Relaxed structures from a DFT study of an O vacancy near the interface of orthorhombic Hf0.5Zr0.5O2(100) on amorphous SiO2

They can include metastable forms and reference structures, such as a clean host or a free molecule. Learned potentials proposed many of the starting structures, and made any amorphous part.

A periodic cell (Hf50O347Si74Zr50, charge +1, net moment 1 μB), relaxed in HSE06:
521
Lattice="11.3553 11.343 0 -11.2586 11.343 0 0 0 25.8547" pbc="T T T"
O -1.604 7.971 0.01
O -0.078 10.231 0.04
O -4.542 12.358 0.015
O -1.924 13.066 0.027
O -1.557 19.33 0.016
O -0.055 21.589 0.064
O 2.897 6.001 0.163
O -6.344 7.635 0.242
O 4.974 7.658 0.249
O 6.799 12.412 0.185
O 2.939 17.335 0.159
O 0.369 6.78 0.304
O -4.029 8.837 0.251
O 7.285 8.864 0.263
O 9.367 13.237 0.306
O 0.413 18.133 0.306
O -8.853 10.913 0.376
O 2.473 10.92 0.379
O -6.316 15.516 0.374
O 4.955 15.478 0.408
Zr -2.184 4.122 0.965
Hf 1.103 4.981 0.981
Zr -8.867 13.168 0.975
Zr 2.464 13.171 0.964
Zr -2.135 15.519 0.957
Hf 1.159 16.325 0.953
Hf -7.745 9.282 1.055
Hf 3.572 9.3 1.073
Zr -0.002 8.575 1.203
Zr 0.041 19.93 1.218
Zr 4.652 5.86 1.312
Zr -4.474 10.674 1.268
Zr 6.836 10.701 1.297
Zr 4.702 17.174 1.313
Hf -3.071 7.386 1.399
Hf -0.793 11.917 1.406
Hf 5.964 14.128 1.371
Hf -5.382 14.15 1.364
Hf -3.028 18.757 1.403
Hf 10.506 11.94 1.451
O -2.521 10.744 1.723
O 8.791 10.749 1.763
O -7.018 12.98 1.782
O 4.291 12.966 1.797
O -0.359 15.045 1.81
O -0.39 3.715 1.859
O -4.71 6.204 1.876
O 1.87 8.46 1.889
O -4.655 17.551 1.868
O 1.915 19.804 1.889
O -5.987 10.089 2.394
O 5.318 10.088 2.413
O 0.97 12.428 2.446
O -3.578 14.673 2.374
O 2.048 14.749 2.446
O 7.735 14.671 2.442
O 0.925 1.087 2.464
O 2.015 3.397 2.457
O -2.416 5.612 2.592
O -1.4 7.93 2.559
O -2.36 16.952 2.573
O -1.357 19.274 2.567
O 3.193 5.581 2.652
O -7.151 7.916 2.664
O 4.161 7.907 2.666
O -0.287 10.236 2.676
O -4.77 12.367 2.678
O 3.236 16.926 2.652
O -0.23 21.57 2.702
O 6.521 12.367 2.756
O 0.704 6.161 2.929
O -3.82 8.703 2.945
O 0.748 17.5 2.921
O 7.488 8.695 2.962
O 3.015 10.749 3.028
O -8.288 10.764 3.032
O -1.489 12.986 3.027
O -5.97 15.394 2.976
O 5.337 15.407 2.998
O -1.515 1.631 3.114
Zr 0.248 2.848 3.632
Zr 2.424 7.33 3.625
Zr -6.66 11.854 3.61
Zr 4.639 11.856 3.625
Zr 0.299 14.187 3.603
Zr 2.474 18.671 3.624
Zr -4.246 5.12 3.66
Zr -2.043 9.691 3.72
Zr 9.267 9.698 3.738
Zr -4.197 16.471 3.651
Hf 3.42 4.079 4.024
Hf -1.001 6.303 4.025
Hf -5.653 8.591 3.963
Hf 5.654 8.598 3.971
Hf -10.048 10.881 3.992
Hf 1.254 10.883 3.979
Hf -3.309 13.155 3.995
Hf 7.997 13.16 4.034
Hf 3.474 15.426 4.025
Hf -0.946 17.648 4.023
O -0.953 4.253 4.531
O -5.465 6.544 4.476
O 5.841 6.537 4.465
O 1.257 8.802 4.498
O -3.2 11.114 4.505
O 8.109 11.11 4.538
O -7.737 13.336 4.462
O 3.562 13.342 4.467
O -0.909 15.59 4.503
O 1.311 20.141 4.505
O 0.517 1.282 5.031
O -6.235 10.348 5.016
O 5.069 10.349 5.032
O 0.554 12.63 5.009
O -3.951 14.902 5.023
O 2.758 5.818 5.116
O -1.731 8.098 5.05
O 7.349 14.909 5.065
O 2.807 17.163 5.117
O -1.68 19.439 5.059
O 1.689 3.55 5.236
O -2.826 5.829 5.225
O 1.731 14.895 5.232
O -2.779 17.17 5.212
O -7.349 8.082 5.266
O 3.956 8.082 5.266
O -0.587 10.381 5.264
O -5.059 12.642 5.308
O -0.535 21.722 5.28
O 6.249 12.641 5.351
O 0.199 6.544 5.71
O -4.324 8.836 5.655
O 6.976 8.83 5.663
O -8.823 11.096 5.713
O 2.479 11.101 5.705
O -2.074 13.373 5.715
O -6.557 15.616 5.695
O 4.74 15.615 5.709
O 0.245 17.88 5.708
O 9.231 13.381 5.755
Zr -2.199 4.088 6.31
Zr 4.575 6.349 6.286
Zr 0.078 8.637 6.271
Zr -4.451 10.895 6.277
Zr 6.857 10.893 6.297
Zr -8.949 13.142 6.288
Zr 2.357 13.147 6.284
Zr -2.148 15.425 6.288
Zr 4.625 17.691 6.289
Zr 0.128 19.978 6.279
Hf -3.185 7.434 6.593
Hf -7.654 9.684 6.614
Hf 3.65 9.689 6.616
Hf -0.895 11.982 6.604
Hf 10.414 11.982 6.619
Hf -3.134 18.777 6.595
Hf 1.363 5.142 6.662
Hf -5.402 14.225 6.652
Hf 5.904 14.231 6.672
Hf 1.414 16.482 6.661
O -4.881 6.255 7.113
O 1.921 8.582 7.131
O -4.832 17.598 7.105
O 1.973 19.923 7.135
O -0.361 4.001 7.176
O -2.631 10.852 7.165
O 8.677 10.857 7.185
O -7.121 13.105 7.181
O 4.175 13.109 7.194
O -0.319 15.34 7.163
O 0.827 1.144 7.594
O -1.412 7.968 7.636
O -5.898 10.249 7.639
O 0.87 12.49 7.583
O -1.363 19.31 7.64
O 3.146 5.675 7.684
O 5.404 10.249 7.654
O -3.635 14.79 7.695
O 7.673 14.792 7.723
O 3.193 17.017 7.687
O -2.535 5.704 7.845
O -0.275 10.232 7.823
O -2.485 17.044 7.838
O -0.225 21.572 7.832
O 1.987 3.408 7.94
O -7.037 7.994 7.869
O 4.269 7.997 7.867
O 2.027 14.754 7.947
O -4.738 12.518 7.966
O 6.563 12.52 7.991
O 0.76 6.29 8.335
O -3.785 8.588 8.314
O 7.522 8.59 8.315
O 0.805 17.631 8.333
O -1.532 1.779 8.42
O -8.234 10.841 8.364
O 3.067 10.842 8.365
O -1.49 13.123 8.4
O -6.012 15.321 8.405
O 5.291 15.323 8.42
Zr -4.366 5.233 8.919
Zr 2.501 7.448 8.881
Zr -2.083 9.75 8.881
Zr 9.224 9.752 8.89
Zr 0.222 14.236 8.949
Zr -4.319 16.576 8.906
Zr 2.55 18.784 8.884
Zr 0.179 2.896 8.955
Zr -6.513 11.995 8.956
Zr 4.787 11.998 8.969
Hf -10.081 10.834 9.15
Hf 1.221 10.837 9.148
Hf -1.094 6.434 9.183
Hf -1.047 17.774 9.181
Hf -5.599 8.716 9.286
Hf 5.707 8.723 9.288
Hf -3.327 13.283 9.344
Hf 3.428 4.049 9.35
Hf 7.981 13.285 9.359
Hf 3.472 15.389 9.361
O -5.599 6.627 9.685
O 5.711 6.628 9.678
O 1.218 8.788 9.654
O 1.268 20.126 9.656
O -0.981 4.375 9.831
O -0.932 15.714 9.83
O -3.002 11.296 9.961
O 8.311 11.298 9.976
O -7.714 13.326 9.989
O 3.585 13.325 10.003
O 0.648 1.231 10.101
O 0.686 12.576 10.1
O 2.737 5.843 10.249
O -1.701 8.175 10.228
O -6.132 10.483 10.231
O 5.17 10.486 10.246
O -1.651 19.514 10.228
O 2.78 17.181 10.254
O -2.886 5.99 10.402
O -0.589 10.395 10.361
O -3.949 15.065 10.399
O 7.358 15.068 10.414
O -2.839 17.33 10.398
O -0.536 21.737 10.366
O -7.41 8.214 10.545
O 3.897 8.219 10.544
O 1.618 3.558 10.633
O -5.059 12.814 10.622
O 6.25 12.817 10.641
O 1.661 14.895 10.65
O -4.279 8.978 10.934
O 7.032 8.982 10.933
O 0.015 6.578 11.01
O -6.587 15.669 11.04
O 4.717 15.67 11.049
O 0.059 17.912 11.012
O -2.137 2.235 11.14
O -9.025 10.866 11.117
O 2.269 10.867 11.118
O -2.094 13.573 11.128
Zr 4.46 6.426 11.441
Zr 0.127 8.686 11.448
Zr 4.502 17.763 11.447
Zr 0.177 20.024 11.446
Zr -2.26 4.298 11.497
Zr -9.077 12.91 11.514
Zr 2.215 12.911 11.527
Zr -2.216 15.638 11.493
Zr -4.57 10.983 11.674
Zr 6.738 10.987 11.69
Hf -1.277 11.772 11.663
Hf 10.033 11.773 11.667
Hf -3.072 7.58 11.835
Hf -3.023 18.923 11.83
Hf 1.232 5.285 11.852
Hf 1.267 16.616 11.865
O 6.386 6.409 12.148
Hf -5.35 14.411 12.106
Hf 5.952 14.414 12.122
O -4.922 6.405 12.151
O 1.816 8.268 12.289
Hf -7.955 9.516 12.31
Hf 3.35 9.526 12.316
O 1.865 19.605 12.288
O -0.436 4.011 12.517
O -0.412 15.344 12.541
O 0.277 1.505 12.597
O -2.858 11.146 12.586
O 8.452 11.155 12.595
O 0.308 12.842 12.605
O 3.006 5.843 12.824
O 3.044 17.173 12.829
O -1.418 8.208 12.888
O -0.352 10.351 12.945
O -1.369 19.553 12.88
O -0.298 21.697 12.943
O -2.526 5.829 12.991
O -7.793 12.368 12.976
O 3.501 12.354 12.98
O -2.478 17.174 12.99
O -6.145 10.421 13.071
O 5.161 10.423 13.086
O -5.179 12.634 13.128
O 6.119 12.638 13.141
O -6.69 7.762 13.176
O 4.619 7.77 13.172
O -3.805 15.183 13.222
O 7.499 15.183 13.236
O 1.896 3.292 13.288
O 1.901 14.624 13.326
Si 0.284 2.887 13.413
Si 0.29 14.211 13.444
O -4.019 8.317 13.522
O 7.29 8.319 13.518
Si -5.199 7.267 13.565
Si 6.109 7.272 13.561
O -6.72 14.791 13.57
O 4.555 14.779 13.569
O 0.806 5.871 13.771
Si -6.47 11.873 13.778
Si 4.829 11.876 13.79
O 0.844 17.213 13.78
Si -0.977 9.303 14.027
Si -0.925 20.646 14.02
Si -3.49 5.186 14.15
Si -3.446 16.528 14.143
O -8.595 9.882 14.171
O 2.707 9.883 14.18
Si 2.28 6.151 14.318
Si 2.322 17.486 14.322
Si 3.175 3.535 14.387
Si 3.199 14.868 14.401
O -4.815 6.056 14.612
O -4.769 17.4 14.606
O 0.304 8.756 14.829
O 0.356 20.094 14.816
O -0.283 2.682 14.86
O -0.341 13.967 14.871
O 9.207 9.614 15.139
O 2.906 4.919 15.167
O 2.528 7.467 15.194
Si 1.875 8.955 15.186
O -2.101 9.62 15.151
O 2.94 16.256 15.178
O 2.58 18.807 15.188
Si 1.926 20.294 15.174
O -6.487 12.024 15.407
O 4.81 12.037 15.417
O -2.613 5.02 15.493
O -8.353 13.737 15.506
O 2.923 13.722 15.511
O -2.582 16.347 15.496
O 0.39 11.643 15.991
O -10.906 11.65 15.987
Si -0.252 1.781 16.199
Si -0.234 13.102 16.236
Si -7.117 13.184 16.378
Si 4.167 13.192 16.388
O -1.804 7.378 16.474
O -1.736 18.708 16.451
O 9.557 12.942 16.619
O -6.122 14.47 16.564
O 5.128 14.506 16.561
Si -2.028 20.296 16.632
Si -1.902 5.79 16.74
Si -2.081 8.968 16.65
O 1.794 9.576 16.703
Si -1.85 17.126 16.726
O 1.845 20.912 16.688
O -1.734 12.861 16.8
O -0.445 16.386 17.041
O -0.505 5.038 17.072
Si 0.61 21.848 17.146
Si 0.552 10.507 17.158
O 0.548 2.654 17.296
O 0.602 14.013 17.276
O 7.814 9.137 17.449
O -0.837 9.687 17.413
O 7.558 14.441 17.367
O -0.788 21.032 17.394
O -3.477 9.21 17.495
O -3.711 14.395 17.462
Si -5.188 14.913 17.804
Si 6.094 14.942 17.782
O -7.552 12.741 17.887
O 3.741 12.749 17.895
Si 8.762 13.532 17.89
Si -2.495 13.545 18.047
Si -0.203 3.828 18.121
O -2.68 5.591 18.125
Si -0.11 15.204 18.107
O -2.614 16.921 18.122
O -5.143 16.491 18.195
O 6.143 16.519 18.184
O -10.422 11.334 18.503
O 0.828 11.365 18.51
O -1.544 3.112 18.721
O 8.154 12.3 18.721
O -1.43 14.516 18.784
Si 7.116 8.905 18.919
Si -3.966 5.833 19.03
Si -4.182 8.952 18.957
Si -3.896 17.149 19.035
O -3.099 12.438 19.056
O -5.705 14.098 19.097
O 5.613 14.102 19.073
O 5.502 9.035 19.204
O -5.793 9.107 19.242
O 0.717 4.322 19.328
O -3.966 7.408 19.329
O 7.354 7.373 19.345
O 0.827 15.723 19.284
Si -7.007 13.188 19.362
Si 4.313 13.194 19.364
O 1.345 6.876 19.689
O 1.421 18.268 19.695
O 7.82 9.959 19.92
O 0.654 9.355 20.011
O -3.484 9.99 20.001
Si 0.391 10.926 19.999
Si 8.53 11.401 20.002
Si 0.395 22.29 19.975
O 10.102 11.228 20.098
O 0.65 20.719 20.069
Si -2.719 11.386 20.208
O -6.535 11.885 20.178
O 4.766 11.876 20.156
O -1.159 11.178 20.272
O -3.827 5.081 20.444
Si 1.229 5.413 20.369
O -7.962 13.982 20.419
O 3.358 14 20.415
Si 1.285 16.801 20.363
O 3.141 8.687 20.459
O -8.177 8.77 20.46
O -3.774 16.375 20.455
Si 1.601 8.209 20.571
Si 4.743 8.776 20.634
Si 1.647 19.597 20.589
Si -6.575 8.81 20.651
O 2.712 5.085 20.903
O 2.734 16.447 20.943
O 1.16 11.741 21.137
O -10.242 11.772 21.147
O 8.095 12.207 21.306
O -6.118 15.569 21.332
O 5.162 15.669 21.262
O 5.256 7.428 21.382
O -6.078 7.454 21.377
Si 3.585 3.872 21.466
Si 3.642 15.237 21.456
O 0.276 16.885 21.635
O 0.259 5.494 21.667
O 5.118 9.931 21.707
Si -6.596 11.5 21.746
Si 4.784 11.5 21.733
O -3.108 12.074 21.657
Si 6.668 15.948 21.72
Si -4.629 15.955 21.749
O -6.204 9.954 21.754
O 1.055 7.941 22.076
O 1.145 19.298 22.103
O -3.903 14.59 22.341
O 7.334 14.594 22.269
O 3.379 11.749 22.433
O -8 11.767 22.415
Si 7.338 13 22.449
O 5.847 12.399 22.547
Si -4.061 13.021 22.484
Si -9.583 11.984 22.588
Si 1.805 11.967 22.585
O -5.528 12.436 22.583
Si 0.482 6.612 22.826
Si 0.53 17.971 22.821
O -4.774 5.76 22.854
Si -5.81 7.003 22.912
Si 5.508 7.018 22.928
O -4.714 17.101 22.876
O 3.413 15.005 23.047
O 3.327 3.658 23.051
O 1.369 2.112 23.184
O 1.464 13.439 23.165
O -0.878 6.738 23.682
O 4.136 6.667 23.68
O -10.085 10.901 23.69
O 1.265 10.892 23.68
O 4.169 18.005 23.666
O -0.832 18.112 23.675
O 1.657 6.234 23.847
O -5.109 8.204 23.763
O 6.21 8.216 23.776
O 8.165 12.74 23.817
O 1.688 17.556 23.85
Si 2.477 2.836 24.163
Si 2.557 14.181 24.15
Si 2.86 6.944 24.677
Si 2.9 18.273 24.667
O -7.964 13.075 24.99
O 3.364 13.08 24.992
O 2.706 8.471 25.171
O 2.746 19.802 25.163
Si -1.096 6.431 25.277
Si -5.413 8.657 25.263
Si 5.902 8.688 25.272
Si -10.167 11.082 25.279
Si 1.171 11.074 25.267
Si -3.366 13.251 25.252
Si 7.991 13.251 25.311
Si -1.045 17.802 25.269
O 1.859 3.569 25.523
O 1.908 14.911 25.501
O -0.57 16.158 25.529
O -0.609 4.795 25.555
O -6.082 10.084 25.635
O -3.783 14.75 25.598
O 5.229 10.109 25.652
O 7.5 14.75 25.665
O 0.588 1.204 25.797
O -2.648 5.889 25.828
O 0.658 12.538 25.782
O -2.605 17.255 25.817
